Relaxed structures from a DFT study of vanadium on Mo's site in free-standing monolayer MoS2 (2H) under 2% biaxial tension

They can include metastable forms and reference structures, such as a clean host or a free molecule. Learned potentials proposed many of the starting structures, and made any amorphous part.

A slab (Mo35S72V, charge -2, net moment 1 μB), relaxed in r2SCAN+rVV10:
108
Lattice="19.4144 0 0 -9.7072 16.8134 0 0 0 19" pbc="T T F"
S 0.001 1.826 7.993
S 3.231 1.865 7.967
S 6.469 1.864 7.968
S 9.707 1.867 7.967
S 12.946 1.864 7.967
S 16.184 1.865 7.966
S -1.614 4.666 7.965
S 1.614 4.666 7.965
S 4.85 4.67 7.968
S 8.087 4.669 7.968
S 11.328 4.669 7.968
S 14.565 4.67 7.967
S -3.233 7.472 7.967
S 0 7.473 7.967
S 3.233 7.471 7.968
S 6.471 7.473 7.968
S 9.707 7.475 7.968
S 12.944 7.473 7.968
S -4.853 10.278 7.967
S -1.618 10.274 7.967
S 1.619 10.274 7.967
S 4.853 10.278 7.967
S 8.088 10.279 7.968
S 11.327 10.279 7.968
S -6.473 13.082 7.965
S -3.235 13.077 7.967
S 0 13.077 7.967
S 3.236 13.077 7.967
S 6.474 13.083 7.965
S 9.708 13.083 7.966
S -8.125 15.9 7.993
S -4.859 15.878 7.966
S -1.62 15.877 7.967
S 1.621 15.877 7.967
S 4.86 15.878 7.964
S 8.126 15.9 7.993
V 0.001 -0.001 9.5
Mo 3.235 0.001 9.501
Mo 16.179 0 9.5
Mo -1.618 2.801 9.5
Mo 1.619 2.801 9.5
Mo 4.851 2.8 9.501
Mo 8.088 2.799 9.5
Mo 11.327 2.799 9.5
Mo 14.565 2.8 9.5
Mo -3.231 5.603 9.5
Mo 0 5.603 9.5
Mo 3.231 5.603 9.501
Mo 6.468 5.604 9.5
Mo 9.707 5.604 9.5
Mo 12.947 5.604 9.5
Mo -4.851 8.408 9.5
Mo -1.617 8.407 9.5
Mo 1.617 8.407 9.5
Mo 4.851 8.408 9.5
Mo 8.088 8.409 9.5
Mo 11.327 8.409 9.5
Mo -6.47 11.213 9.5
Mo -3.235 11.209 9.5
Mo 0 11.209 9.5
Mo 3.235 11.209 9.5
Mo 6.47 11.214 9.5
Mo 9.707 11.213 9.5
Mo -8.09 14.011 9.5
Mo -4.854 14.011 9.501
Mo -1.618 14.01 9.5
Mo 1.618 14.01 9.5
Mo 4.855 14.012 9.5
Mo 8.091 14.01 9.5
Mo -3.239 16.809 9.501
Mo 0 16.811 9.5
Mo 3.24 16.809 9.5
S 0 1.826 11.007
S 3.231 1.865 11.034
S 6.469 1.865 11.033
S 9.708 1.867 11.033
S 12.946 1.864 11.032
S 16.185 1.865 11.033
S -1.614 4.665 11.035
S 1.614 4.665 11.036
S 4.849 4.669 11.033
S 8.087 4.669 11.032
S 11.328 4.669 11.032
S 14.565 4.67 11.032
S -3.233 7.471 11.033
S 0 7.473 11.034
S 3.233 7.471 11.033
S 6.471 7.473 11.033
S 9.707 7.475 11.032
S 12.944 7.473 11.032
S -4.853 10.277 11.033
S -1.618 10.274 11.033
S 1.619 10.274 11.033
S 4.853 10.278 11.033
S 8.088 10.279 11.033
S 11.327 10.279 11.032
S -6.474 13.082 11.035
S -3.235 13.076 11.034
S 0 13.077 11.033
S 3.236 13.077 11.033
S 6.474 13.083 11.035
S 9.707 13.083 11.034
S -8.125 15.9 11.008
S -4.86 15.879 11.036
S -1.62 15.877 11.033
S 1.621 15.877 11.033
S 4.86 15.878 11.035
S 8.127 15.9 11.006

A slab (Mo35S72V, charge +1), relaxed in rev-vdW-DF2:
108
Lattice="19.4005 0 0 -9.7003 16.8013 0 0 0 19" pbc="T T F"
S 0 1.834 7.999
S 3.231 1.867 7.962
S 6.468 1.866 7.957
S 9.7 1.867 7.954
S 12.934 1.866 7.957
S 16.17 1.866 7.962
S -1.615 4.674 7.961
S 1.615 4.674 7.962
S 4.849 4.669 7.959
S 8.083 4.668 7.955
S 11.317 4.667 7.955
S 14.552 4.668 7.958
S -3.233 7.471 7.955
S 0 7.474 7.955
S 3.233 7.471 7.956
S 6.466 7.468 7.955
S 9.7 7.468 7.955
S 12.934 7.468 7.955
S -4.847 10.266 7.954
S -1.615 10.268 7.953
S 1.616 10.268 7.953
S 4.847 10.266 7.955
S 8.082 10.268 7.958
S 11.318 10.267 7.957
S -6.461 13.066 7.959
S -3.227 13.064 7.953
S 0 13.065 7.952
S 3.228 13.064 7.954
S 6.461 13.066 7.961
S 9.7 13.07 7.961
S -8.114 15.885 7.999
S -4.846 15.863 7.959
S -1.614 15.866 7.953
S 1.614 15.866 7.954
S 4.846 15.863 7.96
S 8.113 15.885 7.999
V 0 0 9.506
Mo -1.617 2.808 9.504
Mo 1.618 2.808 9.505
Mo 4.848 2.799 9.503
Mo 8.085 2.8 9.5
Mo 11.316 2.8 9.5
Mo 14.553 2.799 9.502
Mo -3.234 5.606 9.502
Mo 0 5.61 9.504
Mo 3.233 5.606 9.503
Mo 6.467 5.601 9.501
Mo 9.7 5.601 9.5
Mo 12.934 5.601 9.5
Mo -4.849 8.402 9.5
Mo -1.616 8.405 9.501
Mo 1.616 8.405 9.501
Mo 4.848 8.402 9.501
Mo 8.083 8.4 9.501
Mo 11.317 8.4 9.5
Mo -6.463 11.198 9.5
Mo -3.229 11.199 9.499
Mo 0 11.201 9.499
Mo 3.229 11.2 9.5
Mo 6.462 11.198 9.502
Mo 9.7 11.204 9.502
Mo -8.077 13.996 9.503
Mo -4.842 13.996 9.5
Mo -1.613 13.998 9.498
Mo 1.614 13.998 9.499
Mo 4.842 13.997 9.501
Mo 8.077 13.997 9.504
Mo -6.46 16.798 9.503
Mo -3.228 16.799 9.5
Mo 0 16.799 9.499
Mo 3.229 16.799 9.5
Mo 6.459 16.798 9.503
S 0 1.834 11.011
S 3.234 1.867 11.046
S 6.469 1.865 11.045
S 9.701 1.866 11.045
S 12.932 1.866 11.044
S 16.168 1.866 11.045
S -1.616 4.675 11.045
S 1.615 4.675 11.046
S 4.85 4.669 11.046
S 8.084 4.667 11.046
S 11.317 4.667 11.046
S 14.55 4.669 11.045
S -3.233 7.472 11.047
S -0.001 7.476 11.048
S 3.233 7.472 11.048
S 6.466 7.468 11.047
S 9.7 7.467 11.046
S 12.934 7.468 11.046
S -4.846 10.266 11.046
S -1.615 10.269 11.046
S 1.615 10.269 11.047
S 4.846 10.266 11.047
S 8.082 10.267 11.045
S 11.319 10.266 11.045
S -6.459 13.065 11.043
S -3.226 13.064 11.045
S 0 13.066 11.046
S 3.226 13.064 11.047
S 6.459 13.065 11.044
S 9.7 13.068 11.046
S -8.111 15.884 11.01
S -4.844 15.862 11.043
S -1.613 15.865 11.045
S 1.613 15.865 11.045
S 4.843 15.863 11.044
S 8.112 15.885 11.011

A slab (Mo35S72V, net moment 1 μB), relaxed in rev-vdW-DF2:
108
Lattice="19.4005 0 0 -9.7003 16.8013 0 0 0 19" pbc="T T F"
S 0.001 1.835 7.991
S 3.232 1.866 7.957
S 6.467 1.865 7.956
S 9.7 1.866 7.953
S 12.934 1.866 7.954
S 16.17 1.865 7.956
S -1.615 4.673 7.956
S 1.615 4.672 7.957
S 4.849 4.668 7.956
S 8.083 4.667 7.954
S 11.317 4.667 7.953
S 14.552 4.668 7.954
S -3.233 7.47 7.953
S 0 7.473 7.953
S 3.233 7.47 7.954
S 6.466 7.467 7.954
S 9.7 7.468 7.954
S 12.934 7.468 7.953
S -4.847 10.267 7.953
S -1.615 10.268 7.952
S 1.616 10.268 7.952
S 4.847 10.266 7.953
S 8.082 10.268 7.955
S 11.318 10.268 7.955
S -6.461 13.067 7.956
S -3.228 13.065 7.953
S 0 13.066 7.952
S 3.228 13.064 7.952
S 6.462 13.066 7.955
S 9.701 13.07 7.956
S -8.112 15.885 7.993
S -4.847 15.864 7.956
S -1.615 15.866 7.953
S 1.614 15.866 7.952
S 4.846 15.863 7.954
S 8.113 15.885 7.991
V 0 0 9.502
Mo 9.7 -0.002 9.5
Mo -1.617 2.808 9.501
Mo 1.618 2.807 9.502
Mo 4.848 2.799 9.502
Mo 8.084 2.799 9.501
Mo 11.317 2.799 9.499
Mo 14.553 2.799 9.499
Mo -3.233 5.605 9.5
Mo 0 5.608 9.501
Mo 3.233 5.605 9.502
Mo 6.466 5.601 9.501
Mo 9.7 5.601 9.5
Mo 12.934 5.601 9.5
Mo -4.849 8.402 9.5
Mo -1.616 8.404 9.5
Mo 1.616 8.404 9.501
Mo 4.848 8.401 9.501
Mo 8.083 8.401 9.501
Mo 11.317 8.401 9.5
Mo -6.463 11.199 9.5
Mo -3.23 11.2 9.5
Mo 0 11.201 9.5
Mo 3.231 11.2 9.5
Mo 6.463 11.199 9.5
Mo 9.7 11.204 9.5
Mo -8.078 13.996 9.501
Mo -4.844 13.997 9.5
Mo -1.614 13.999 9.5
Mo 1.614 13.999 9.499
Mo 4.844 13.998 9.499
Mo 8.078 13.997 9.5
Mo -6.46 16.799 9.502
Mo -3.23 16.799 9.501
Mo 3.23 16.799 9.499
Mo 6.46 16.798 9.5
S 0 1.835 11.011
S 3.232 1.866 11.046
S 6.468 1.865 11.047
S 9.701 1.866 11.047
S 12.934 1.865 11.045
S 16.17 1.865 11.044
S -1.615 4.673 11.046
S 1.615 4.673 11.046
S 4.849 4.668 11.047
S 8.083 4.667 11.047
S 11.318 4.667 11.046
S 14.551 4.668 11.045
S -3.233 7.47 11.048
S 0 7.474 11.048
S 3.233 7.471 11.048
S 6.466 7.468 11.048
S 9.7 7.468 11.047
S 12.934 7.468 11.047
S -4.847 10.267 11.047
S -1.615 10.268 11.048
S 1.616 10.269 11.048
S 4.847 10.267 11.047
S 8.082 10.268 11.046
S 11.318 10.268 11.046
S -6.461 13.066 11.046
S -3.228 13.064 11.047
S 0.001 13.066 11.047
S 3.228 13.065 11.047
S 6.461 13.067 11.045
S 9.7 13.07 11.045
S -8.112 15.884 11.01
S -4.846 15.863 11.046
S -1.614 15.866 11.047
S 1.615 15.866 11.046
S 4.846 15.863 11.044
S 8.112 15.884 11.01

A slab (Mo35S72V, charge -1), relaxed in rev-vdW-DF2:
108
Lattice="19.4005 0 0 -9.7003 16.8013 0 0 0 19" pbc="T T F"
S 0.001 1.823 7.98
S 3.23 1.865 7.953
S 6.464 1.864 7.955
S 9.7 1.865 7.953
S 12.937 1.864 7.953
S 16.172 1.864 7.952
S -1.613 4.663 7.952
S 1.612 4.663 7.952
S 4.846 4.666 7.955
S 8.082 4.666 7.954
S 11.319 4.666 7.954
S 14.555 4.666 7.954
S -3.231 7.468 7.953
S 0 7.467 7.953
S 3.231 7.467 7.953
S 6.465 7.468 7.954
S 9.7 7.469 7.954
S 12.935 7.469 7.954
S -4.849 10.27 7.953
S -1.616 10.268 7.953
S 1.616 10.268 7.953
S 4.849 10.269 7.953
S 8.082 10.271 7.954
S 11.318 10.272 7.954
S -6.468 13.073 7.952
S -3.234 13.068 7.953
S 0 13.067 7.952
S 3.234 13.068 7.953
S 6.469 13.073 7.951
S 9.701 13.073 7.952
S -8.121 15.89 7.981
S -4.856 15.866 7.952
S -1.618 15.866 7.953
S 1.618 15.866 7.952
S 4.856 15.866 7.951
S 8.121 15.889 7.981
V 0 0 9.5
Mo 3.233 0.002 9.501
Mo 16.167 0.002 9.5
Mo 1.619 2.799 9.501
Mo 4.848 2.799 9.501
Mo 8.083 2.798 9.5
Mo 11.318 2.798 9.499
Mo 14.554 2.799 9.499
Mo 17.782 2.799 9.5
Mo -3.229 5.601 9.5
Mo 0 5.6 9.501
Mo 3.228 5.601 9.501
Mo 6.464 5.6 9.501
Mo 9.7 5.6 9.5
Mo 12.936 5.601 9.5
Mo -4.848 8.402 9.5
Mo -1.616 8.402 9.5
Mo 1.616 8.402 9.5
Mo 4.847 8.402 9.5
Mo 8.082 8.403 9.5
Mo 11.318 8.403 9.5
Mo -6.464 11.205 9.5
Mo -3.232 11.201 9.5
Mo 0 11.201 9.5
Mo 3.232 11.201 9.5
Mo 6.464 11.205 9.5
Mo 9.7 11.204 9.5
Mo -4.85 14.001 9.501
Mo -1.616 13.999 9.5
Mo 1.616 14 9.499
Mo 4.851 14.002 9.5
Mo 8.086 13.999 9.5
Mo 11.315 14 9.5
Mo -3.236 16.797 9.501
Mo 0 16.799 9.5
Mo 3.236 16.796 9.499
S 0 1.823 11.02
S 3.23 1.865 11.048
S 6.464 1.864 11.046
S 9.701 1.865 11.046
S 12.937 1.863 11.045
S 16.172 1.865 11.047
S -1.613 4.663 11.048
S 1.612 4.663 11.049
S 4.846 4.666 11.047
S 8.082 4.666 11.046
S 11.319 4.666 11.046
S 14.555 4.666 11.046
S -3.231 7.467 11.047
S 0 7.468 11.047
S 3.231 7.467 11.048
S 6.465 7.468 11.047
S 9.7 7.469 11.046
S 12.936 7.468 11.046
S -4.849 10.269 11.047
S -1.616 10.268 11.047
S 1.616 10.268 11.047
S 4.849 10.27 11.047
S 8.082 10.271 11.046
S 11.318 10.271 11.046
S -6.468 13.073 11.049
S -3.233 13.067 11.047
S 0.001 13.067 11.047
S 3.234 13.068 11.046
S 6.469 13.073 11.048
S 9.7 13.073 11.049
S -8.121 15.89 11.02
S -4.856 15.867 11.049
S -1.617 15.866 11.047
S 1.618 15.866 11.046
S 4.856 15.866 11.048
S 8.122 15.889 11.02
